Relaxed surfaces of ZrNb3C4 (R-3m)

Miller indices refer to the conventional cell with roughly a = 3.2 Å, c = 31.6 Å. A slab's termination, or an adsorbate's site, needn't be the most stable one. Unless it was free, the lattice is the bulk crystal's, which may come from another functional.

A (01-18) slab (20 C, 15 Nb and 5 Zr atoms), relaxed in r2SCAN:
40
Lattice="3.2048 0 0 0 12.8322 0 0 0 24.171" pbc="T T F"
C 0 3.139 7.486
C 0 6.53 7.549
C 0 12.823 7.539
Zr 1.602 4.854 7.551
C 0 9.653 7.554
Nb 1.602 1.559 7.673
Nb 1.602 8.102 7.736
Nb 1.602 11.231 7.735
C 1.602 1.564 9.739
Zr 0 3.267 9.838
C 1.602 4.911 9.802
Nb 0 6.463 9.838
C 1.602 8.068 9.826
C 1.602 11.226 9.81
Nb 0 12.783 9.842
Nb 0 9.662 9.859
Nb 1.602 11.2 12.033
Zr 1.602 1.626 12.085
C 0 3.295 12.113
Nb 1.602 4.885 12.138
C 0 6.47 12.069
Nb 1.602 8.042 12.085
C 0 9.615 12.102
C 0 12.79 12.058
Nb 0 3.302 14.329
Nb 0 6.423 14.312
C 1.602 8.017 14.345
Nb 0 9.622 14.333
Zr 0 12.817 14.333
C 1.602 1.689 14.432
C 1.602 4.859 14.361
C 1.602 11.174 14.369
Nb 1.602 4.854 16.436
Nb 1.602 7.983 16.435
Nb 1.602 1.694 16.498
C 0 3.262 16.632
C 0 6.432 16.617
C 0 9.555 16.622
Zr 1.602 11.231 16.62
C 0 0.114 16.685
